Relaxed structures from a DFT study of these cases:
- dimethylbis(methylcyclopentadienyl)hafnium adsorbed on Si(100)-(2×1), with one H on each dimer atom
- the reaction Si-H* + Hf(MeCp)2Me2 → Si-Hf(MeCp)2Me* + CH4 (Hf(MeCp)2Me2 = dimethylbis(methylcyclopentadienyl)hafnium) on Si(100)-(2×1), with one H on each dimer atom
- the reaction Si-H* + Hf(MeCp)2Me2 → Si-Me* + HfH(MeCp)2Me (Hf(MeCp)2Me2 = dimethylbis(methylcyclopentadienyl)hafnium) on Si(100)-(2×1), with one H on each dimer atom
- the reaction Hf(MeCp)2Me2 → Hf(MeCp)2Me* + Me* (opening one of the surface's Si-Si bonds; Hf(MeCp)2Me2 = dimethylbis(methylcyclopentadienyl)hafnium) on Si(100)-(2×1), with one H on each dimer atom

They can include metastable forms and reference structures, such as a clean host or a free molecule. Learned potentials proposed many of the starting structures, and made any amorphous part.

A slab (C14H44HfSi56), relaxed in r2SCAN+rVV10 with the first 32 atoms held:
115
Lattice="10.8715 0 0 0 10.8715 0 0 0 32.5" pbc="T T F"
H 0.806 0.806 6.005
H 6.239 0.804 6
H 1.912 1.912 6.005
H 7.35 1.914 6
H 3.524 3.524 6.005
H 8.957 3.522 6
H 4.63 4.63 6.005
H 10.068 4.632 6
H 0.804 6.239 6
H 6.242 6.242 6.005
H 7.348 7.348 6.005
H 1.914 7.35 6
H 3.522 8.957 6
H 8.959 8.959 6.005
H 4.632 10.068 6
H 10.066 10.066 6.005
Si 0 0 6.928
Si 5.436 0 6.928
Si 2.718 2.718 6.928
Si 8.154 2.718 6.928
Si 0 5.436 6.928
Si 5.436 5.436 6.928
Si 2.718 8.154 6.928
Si 8.154 8.154 6.928
Si 4.077 1.359 8.287
Si 9.513 1.359 8.287
Si 1.359 4.077 8.287
Si 6.795 4.077 8.287
Si 4.077 6.795 8.287
Si 9.513 6.795 8.287
Si 1.359 9.513 8.287
Si 6.795 9.513 8.287
Si 8.131 0.023 9.631
Si 5.449 2.707 9.646
Si 10.87 2.736 9.643
Si 2.695 5.458 9.648
Si 0.043 8.111 9.633
Si 5.417 8.156 9.641
Si 2.73 0.003 9.654
Si 8.152 5.423 9.654
Si 4.068 4.085 10.943
Si 9.528 9.5 10.87
Si 1.396 1.416 10.98
Si 9.533 4.088 11.04
Si 6.738 6.758 10.977
Si 4.065 9.494 11.037
Si 6.794 1.366 11.057
Si 1.367 6.782 11.099
Si 8.168 8.142 12.179
Si 0.01 10.861 12.184
Si 8.18 2.739 12.413
Si 2.746 2.804 12.364
Si 5.346 5.411 12.36
Si 5.418 10.849 12.404
Si 0.005 5.404 12.486
Si 2.744 8.148 12.477
Si 9.579 1.271 13.637
Si 6.886 9.451 13.62
Si 4.045 1.387 13.718
Si 6.76 4.115 13.718
Si 9.444 6.868 13.68
Si 1.283 9.575 13.676
Si 1.433 4.092 13.882
Si 4.055 6.727 13.872
Si 2.217 0.475 14.903
Si 0.491 2.153 14.872
Si 7.651 5.957 14.898
Si 5.983 7.688 14.859
Si 10.339 8.683 14.87
Si 8.649 10.373 14.866
Si 5.639 2.517 15.021
H 1.43 6.732 15.221
H 6.682 1.481 15.294
Si 2.496 5.663 15.385
H 5.833 8.191 16.248
H 2.548 0.103 16.318
H 0.025 2.303 16.273
H 7.986 5.64 16.323
H 10.659 8.351 16.279
H 8.284 10.73 16.271
H 4.291 3.869 16.639
C 5.061 3.098 16.709
H 10.281 4.642 16.739
H 3.84 8.303 17.053
H 1.879 2.954 17.163
H 4.66 2.248 17.267
H 5.915 3.505 17.256
H 5.408 6.126 17.321
H 9.585 3.352 17.704
C 10.128 4.298 17.765
H 0.951 8.201 17.941
H 10.679 6.862 18.023
C 3.978 7.723 17.953
C 1.725 3.465 18.099
C 4.794 6.567 18.092
H 9.488 5.023 18.269
Hf 2.423 5.841 18.315
C 0.541 4.133 18.508
C 0.717 7.274 18.47
H 3.671 3.135 19.132
C 2.68 3.559 19.142
C 3.369 7.972 19.196
H 5.813 4.266 19.316
C 4.686 6.095 19.416
H 2.686 8.775 19.418
H 0.47 7.553 19.5
C 0.783 4.641 19.806
C 5.49 5.007 20.047
C 3.769 6.951 20.089
C 2.091 4.289 20.202
H 0.079 5.224 20.38
H 6.389 5.431 20.503
H 4.938 4.494 20.836
H 3.48 6.868 21.126
H 2.551 4.519 21.15

A slab (CH26Si56), relaxed in r2SCAN+rVV10 with the first 32 atoms held:
83
Lattice="10.8715 0 0 0 10.8715 0 0 0 32.5" pbc="T T F"
H 0.806 0.806 6.005
H 6.239 0.804 6
H 1.912 1.912 6.005
H 7.35 1.914 6
H 3.524 3.524 6.005
H 8.957 3.522 6
H 4.63 4.63 6.005
H 10.068 4.632 6
H 0.804 6.239 6
H 6.242 6.242 6.005
H 7.348 7.348 6.005
H 1.914 7.35 6
H 3.522 8.957 6
H 8.959 8.959 6.005
H 4.632 10.068 6
H 10.066 10.066 6.005
Si 0 0 6.928
Si 5.436 0 6.928
Si 2.718 2.718 6.928
Si 8.154 2.718 6.928
Si 0 5.436 6.928
Si 5.436 5.436 6.928
Si 2.718 8.154 6.928
Si 8.154 8.154 6.928
Si 4.077 1.359 8.287
Si 9.513 1.359 8.287
Si 1.359 4.077 8.287
Si 6.795 4.077 8.287
Si 4.077 6.795 8.287
Si 9.513 6.795 8.287
Si 1.359 9.513 8.287
Si 6.795 9.513 8.287
Si 8.13 0.023 9.643
Si 5.459 2.694 9.643
Si 10.848 2.741 9.643
Si 8.177 5.413 9.643
Si 2.695 5.459 9.643
Si 0.024 8.13 9.643
Si 5.412 8.177 9.643
Si 2.741 10.848 9.643
Si 1.357 1.358 10.918
Si 4.077 4.077 10.917
Si 6.795 6.796 10.917
Si 9.513 9.512 10.916
Si 6.795 1.359 11.084
Si 9.512 4.077 11.084
Si 1.359 6.794 11.084
Si 4.077 9.513 11.084
Si 2.718 2.717 12.232
Si 5.437 5.436 12.232
Si 8.155 8.154 12.232
Si 10.87 10.87 12.233
Si 8.156 2.716 12.486
Si 0 5.436 12.485
Si 2.718 8.154 12.485
Si 5.437 10.869 12.485
Si 9.582 1.272 13.727
Si 4 1.434 13.723
Si 1.435 3.999 13.724
Si 6.72 4.154 13.724
Si 4.154 6.718 13.724
Si 9.438 6.874 13.725
Si 6.882 9.442 13.725
Si 1.28 9.587 13.726
Si 2.209 0.507 14.941
Si 0.504 2.208 14.938
Si 4.928 3.225 14.94
Si 3.225 4.929 14.942
Si 7.647 5.945 14.941
Si 5.946 7.65 14.938
Si 10.355 8.67 14.941
Si 8.648 10.376 14.98
H 2.585 0.132 16.338
H 0.134 2.588 16.335
H 5.304 2.849 16.336
H 2.85 5.304 16.338
H 8.022 5.57 16.338
H 5.567 8.022 16.335
H 10.736 8.289 16.336
H 7.368 0.737 16.719
C 8.161 10.858 16.736
H 9.016 0.403 17.272
H 7.799 9.988 17.288

A molecule (C13H18Hf), relaxed in r2SCAN+rVV10:
32
C13H18Hf
H 1 1.212 -1.521
Hf 0.041 0.101 -0.415
C 0.892 -1.201 1.501
C 1.022 -2.089 0.405
C 0.33 -3.401 0.243
C 1.976 -1.525 -0.476
C 2.46 -0.32 0.083
C 1.786 -0.113 1.307
H 0.246 -1.35 2.354
H 0.932 -4.203 0.68
H 0.17 -3.641 -0.808
H -0.638 -3.408 0.745
H 2.266 -1.94 -1.429
H 3.192 0.335 -0.359
H 1.927 0.721 1.977
C -1.039 1.448 1.387
C -0.735 2.379 0.372
C 0.21 3.531 0.473
C -1.521 2.035 -0.76
C -2.313 0.913 -0.437
C -1.998 0.527 0.888
H -0.598 1.431 2.373
H 0.666 3.749 -0.492
H 1.008 3.332 1.189
H -0.316 4.429 0.81
H -1.495 2.547 -1.71
H -3.005 0.412 -1.094
H -2.433 -0.298 1.433
C -0.879 -1.237 -1.956
H -1.334 -0.605 -2.729
H -1.677 -1.888 -1.581
H -0.145 -1.881 -2.45
